Relaxed structures: Fm-3m TaC(100) on P-3m1 Ag2F(01-11)

12 cells of TaC(100) on 6 of Ag2F(01-11), with [02-1] along [5-1-4-3]; the film is strained by −2.5% and −3.9% in the plane and +0.9% along its normal. The learned potential PET-MAD placed the film on the substrate, for up to three pairs of terminations. DFT then relaxed up to 6 Å on each side of the interface, with the rest of the substrate held and the rest of the film rigid, and the same atoms of each slab alone.

The interface (60 Ag, 72 C, 30 F and 72 Ta atoms), relaxed in r2SCAN+rVV10:
234
Lattice="7.4245 6.2661 0 -10.3943 6.2661 0 0 0 38.4" pbc="T T F"
F -5.935 4.149 7.348
F -2.966 4.149 7.348
F 0.004 4.149 7.348
F 2.974 4.149 7.348
F -4.45 10.415 7.348
F -1.481 10.415 7.348
Ag -7.424 6.084 7.496
Ag -4.454 6.084 7.496
Ag -1.485 6.084 7.496
Ag 1.485 6.084 7.496
Ag 4.455 6.084 7.496
Ag -2.97 12.35 7.496
Ag -1.491 2.232 7.572
Ag 1.479 2.232 7.572
Ag -5.946 8.498 7.572
Ag -2.976 8.498 7.572
Ag -0.006 8.498 7.572
Ag 2.964 8.498 7.572
Ag -5.939 5.103 9.809
Ag -2.969 5.103 9.809
Ag 0 5.103 9.809
Ag 2.97 5.103 9.809
Ag 5.94 5.103 9.809
Ag -1.484 11.369 9.809
Ag -0.006 1.238 9.93
F -4.45 3.204 9.896
F -1.48 3.204 9.896
F 1.49 3.204 9.896
Ag -7.43 7.504 9.93
Ag -4.461 7.504 9.93
Ag -1.491 7.504 9.93
Ag 1.479 7.504 9.93
Ag 4.449 7.504 9.93
F -5.935 9.47 9.896
F -2.965 9.47 9.896
F 0.005 9.47 9.896
F -2.97 2.111 12.22
F 0 2.111 12.22
Ag -4.455 4.062 12.158
Ag -1.485 4.062 12.158
Ag 1.485 4.062 12.158
Ag 4.455 4.062 12.158
F -7.425 8.377 12.22
F -4.455 8.377 12.22
F -1.485 8.377 12.22
F 1.485 8.377 12.22
Ag -2.97 10.328 12.158
Ag 0 10.328 12.158
Ag -8.909 6.427 12.282
Ag -5.94 6.427 12.282
Ag -2.97 6.427 12.282
Ag 0 6.427 12.282
Ag 2.97 6.427 12.282
Ag 5.94 6.427 12.282
Ag 2.962 3.046 14.43
Ag -4.508 9.339 14.449
Ag -1.556 9.383 14.417
Ag -2.91 3.108 14.517
Ag 0.046 3.075 14.523
Ag 1.538 9.322 14.503
Ag -7.409 5.362 14.647
Ag -4.393 5.425 14.595
Ag 1.51 5.446 14.638
Ag -1.424 5.477 14.622
Ag 4.439 5.465 14.572
F 0.095 7.406 14.583
Ag -3.037 11.711 14.572
F -1.419 1.132 14.714
F -5.954 7.337 14.717
F -3.032 7.376 14.687
F -8.892 7.248 14.831
F 3.011 7.362 14.773
Ag -0.253 8.793 16.693
Ag 3.072 4.34 16.831
Ag -2.953 8.573 16.81
Ag -4.594 10.773 16.846
Ag -1.522 2.093 16.879
Ag 1.774 2.1 16.9
Ag -5.715 4.598 16.882
F -1.102 6.188 16.927
Ag -5.82 8.172 16.899
Ag 3.122 8.575 16.924
Ag 0.281 4.394 17.017
Ag -2.768 4.478 17.049
Ag -1.851 10.956 16.992
F 0.179 0.642 17.663
F -7.463 6.012 17.656
F 3.618 6.339 17.688
F -3.625 6.613 17.678
F 1.15 7.411 17.717
C -0.21 3.034 19.641
C 3.995 4.084 19.643
C -2.809 4.602 19.628
C 0.416 9.82 19.61
Ta 0.277 0.939 19.746
Ta 1.883 3.555 19.745
C 1.401 5.631 19.72
Ta -7.507 5.658 19.731
C -5.416 6.171 19.701
Ta 3.516 6.164 19.73
Ta -3.316 6.695 19.717
C 5.608 6.689 19.684
C -1.201 7.209 19.661
C -8.013 7.742 19.695
Ta 0.91 7.715 19.71
C 3.013 8.261 19.703
C -3.8 8.78 19.665
C -2.184 11.379 19.674
Ta -2.306 2.518 19.767
Ta -4.912 4.075 19.785
Ta -0.717 5.128 19.81
Ta -5.903 8.28 19.786
Ta -1.688 9.295 19.751
Ta -4.292 10.859 19.813
C 0.281 0.945 21.926
C -2.317 2.523 21.907
C 1.89 3.558 21.904
C -4.912 4.075 21.908
C -0.7 5.111 21.904
C -7.503 5.636 21.915
C 3.508 6.164 21.926
C -3.303 6.687 21.915
C 0.9 7.741 21.917
C -5.906 8.266 21.916
C -1.696 9.308 21.895
C -4.288 10.859 21.919
Ta -0.204 3.012 21.983
Ta 3.99 4.091 21.989
Ta -2.817 4.62 21.986
Ta 1.407 5.662 21.983
Ta -5.411 6.176 21.981
Ta 5.601 6.695 21.985
Ta -1.199 7.213 21.985
Ta -8.008 7.722 21.983
Ta 3.007 8.238 21.981
Ta -3.793 8.752 21.984
Ta 0.41 9.818 21.975
Ta -2.18 11.41 21.981
Ta 0.289 0.942 24.148
Ta -2.309 2.503 24.148
Ta -4.912 4.084 24.145
Ta -0.708 5.135 24.141
Ta -7.515 5.653 24.148
Ta -3.303 6.69 24.146
Ta 0.908 7.727 24.148
Ta -4.293 10.876 24.144
C -0.211 3.041 24.233
Ta 1.892 3.555 24.16
C 4 4.076 24.234
C -2.806 4.595 24.23
C 1.399 5.638 24.24
C -5.407 6.163 24.24
Ta 3.5 6.172 24.153
C 5.608 6.689 24.242
C -1.199 7.215 24.238
C -8.005 7.74 24.238
Ta -5.899 8.248 24.15
C 3.006 8.263 24.238
C -3.8 8.786 24.237
Ta -1.693 9.291 24.15
C 0.409 9.823 24.228
C -2.187 11.38 24.234
C 0.286 0.945 26.454
C -2.313 2.512 26.454
Ta -0.209 3.034 26.454
C 1.894 3.556 26.454
C -4.912 4.078 26.454
Ta 3.998 4.078 26.454
Ta -2.808 4.6 26.454
C -0.704 5.122 26.454
C -7.51 5.645 26.454
Ta 1.399 5.645 26.454
Ta -5.407 6.167 26.454
C 3.503 6.167 26.454
C -3.303 6.689 26.454
Ta 5.606 6.689 26.454
Ta -1.199 7.211 26.454
Ta -8.005 7.733 26.454
C 0.904 7.733 26.454
C -5.902 8.255 26.454
Ta 3.008 8.255 26.454
Ta -3.798 8.778 26.454
C -1.694 9.3 26.454
Ta 0.409 9.822 26.454
C -4.293 10.866 26.454
Ta -2.189 11.389 26.454
Ta 0.284 0.946 28.645
Ta -2.315 2.512 28.645
Ta 1.893 3.557 28.645
Ta -4.913 4.079 28.645
Ta -0.706 5.123 28.645
Ta -7.512 5.645 28.645
Ta 3.501 6.167 28.645
Ta -3.305 6.69 28.645
Ta 0.903 7.734 28.645
Ta -5.903 8.256 28.645
Ta -1.696 9.3 28.645
Ta -4.295 10.867 28.645
C -0.213 3.033 28.728
C 3.994 4.078 28.728
C -2.811 4.6 28.728
C 1.396 5.644 28.728
C -5.41 6.166 28.728
C 5.603 6.688 28.728
C -1.203 7.211 28.728
C -8.008 7.733 28.728
C 3.005 8.255 28.728
C -3.801 8.777 28.728
C 0.406 9.821 28.728
C -2.193 11.388 28.728
Ta -0.208 3.036 30.807
Ta 3.999 4.081 30.807
Ta -2.806 4.603 30.807
Ta 1.401 5.647 30.807
Ta -5.405 6.169 30.807
Ta 5.608 6.691 30.807
Ta -1.198 7.214 30.807
Ta -8.003 7.736 30.807
Ta 3.01 8.258 30.807
Ta -3.796 8.78 30.807
Ta 0.411 9.824 30.807
Ta -2.188 11.391 30.807
C 0.287 0.947 31.065
C -2.312 2.513 31.065
C 1.896 3.558 31.065
C -4.91 4.08 31.065
C -0.703 5.124 31.065
C -7.509 5.646 31.065
C 3.504 6.168 31.065
C -3.301 6.691 31.065
C 0.906 7.735 31.065
C -5.9 8.257 31.065
C -1.693 9.301 31.065
C -4.291 10.868 31.065

The strained slab of Fm-3m TaC(100) alone (72 C and 72 Ta atoms), relaxed in r2SCAN+rVV10:
144
Lattice="7.4245 6.2661 0 -10.3943 6.2661 0 0 0 25.6" pbc="T T F"
C -0.197 3.029 7.066
C 4.01 4.073 7.066
C -2.796 4.596 7.066
C 1.412 5.64 7.066
C -5.394 6.162 7.066
C 5.619 6.684 7.066
C -1.187 7.207 7.066
C -7.993 7.729 7.066
C 3.02 8.251 7.066
C -3.786 8.773 7.066
C 0.422 9.817 7.066
C -2.177 11.384 7.066
Ta 0.298 0.94 7.309
Ta -2.301 2.507 7.309
Ta 1.907 3.551 7.309
Ta -4.899 4.074 7.309
Ta -0.692 5.118 7.309
Ta -7.498 5.64 7.309
Ta 3.515 6.162 7.309
Ta -3.291 6.684 7.309
Ta 0.917 7.729 7.309
Ta -5.889 8.251 7.309
Ta -1.682 9.295 7.309
Ta -4.28 10.862 7.309
C 0.299 0.94 9.391
C -2.299 2.507 9.391
C 1.908 3.551 9.391
C -4.898 4.073 9.391
C -0.691 5.118 9.39
C -7.496 5.64 9.39
C 3.516 6.162 9.391
C -3.289 6.684 9.391
C 0.918 7.729 9.391
C -5.888 8.25 9.39
C -1.681 9.295 9.391
C -4.279 10.862 9.391
Ta -0.196 3.029 9.486
Ta 4.011 4.073 9.486
Ta -2.795 4.595 9.486
Ta 1.412 5.639 9.486
Ta -5.393 6.162 9.486
Ta 5.619 6.684 9.486
Ta -1.186 7.206 9.486
Ta -7.992 7.729 9.486
Ta 3.022 8.25 9.486
Ta -3.785 8.773 9.486
Ta 0.423 9.817 9.486
Ta -2.176 11.384 9.486
Ta 0.296 0.938 11.626
Ta -2.303 2.504 11.626
Ta 1.905 3.548 11.626
Ta -4.901 4.071 11.626
Ta -0.694 5.115 11.626
Ta -7.499 5.637 11.626
Ta 3.514 6.159 11.627
Ta -3.292 6.681 11.626
Ta 0.915 7.726 11.626
Ta -5.891 8.248 11.626
Ta -1.684 9.293 11.626
Ta -4.282 10.859 11.627
C -0.199 3.027 11.716
C 4.009 4.071 11.716
C -2.797 4.593 11.716
C 1.41 5.637 11.716
C -5.395 6.16 11.716
C 5.617 6.682 11.716
C -1.188 7.204 11.716
C -7.995 7.726 11.716
C 3.019 8.248 11.716
C -3.788 8.77 11.716
C 0.42 9.814 11.716
C -2.178 11.382 11.716
C 0.298 0.94 13.927
C -2.301 2.506 13.927
Ta -0.197 3.028 13.927
C 1.906 3.55 13.927
C -4.9 4.073 13.927
Ta 4.01 4.073 13.927
Ta -2.796 4.595 13.927
C -0.692 5.117 13.927
C -7.498 5.639 13.927
Ta 1.411 5.639 13.927
Ta -5.394 6.161 13.927
C 3.515 6.161 13.927
C -3.291 6.683 13.927
Ta 5.619 6.683 13.927
Ta -1.187 7.206 13.927
Ta -7.993 7.728 13.927
C 0.916 7.728 13.927
C -5.889 8.25 13.927
Ta 3.02 8.25 13.927
Ta -3.786 8.772 13.927
C -1.682 9.294 13.927
Ta 0.421 9.817 13.927
C -4.281 10.861 13.927
Ta -2.177 11.383 13.927
Ta 0.296 0.94 16.118
Ta -2.303 2.507 16.118
Ta 1.905 3.551 16.118
Ta -4.901 4.073 16.118
Ta -0.694 5.118 16.118
Ta -7.5 5.64 16.118
Ta 3.513 6.162 16.118
Ta -3.293 6.684 16.118
Ta 0.915 7.728 16.118
Ta -5.891 8.251 16.118
Ta -1.684 9.295 16.118
Ta -4.282 10.862 16.118
C -0.201 3.028 16.201
C 4.007 4.072 16.201
C -2.799 4.594 16.201
C 1.408 5.639 16.201
C -5.398 6.161 16.201
C 5.615 6.683 16.201
C -1.191 7.205 16.201
C -7.996 7.727 16.201
C 3.017 8.249 16.201
C -3.789 8.772 16.201
C 0.418 9.816 16.201
C -2.18 11.383 16.201
Ta -0.196 3.031 18.28
Ta 4.011 4.075 18.28
Ta -2.794 4.597 18.28
Ta 1.413 5.642 18.28
Ta -5.393 6.164 18.28
Ta 5.62 6.686 18.28
Ta -1.186 7.208 18.28
Ta -7.991 7.73 18.28
Ta 3.022 8.252 18.28
Ta -3.784 8.775 18.28
Ta 0.423 9.819 18.28
Ta -2.176 11.386 18.28
C 0.299 0.941 18.538
C -2.299 2.508 18.538
C 1.908 3.552 18.538
C -4.898 4.074 18.538
C -0.691 5.119 18.538
C -7.497 5.641 18.538
C 3.516 6.163 18.538
C -3.289 6.685 18.538
C 0.918 7.729 18.538
C -5.888 8.252 18.538
C -1.681 9.296 18.538
C -4.279 10.863 18.538
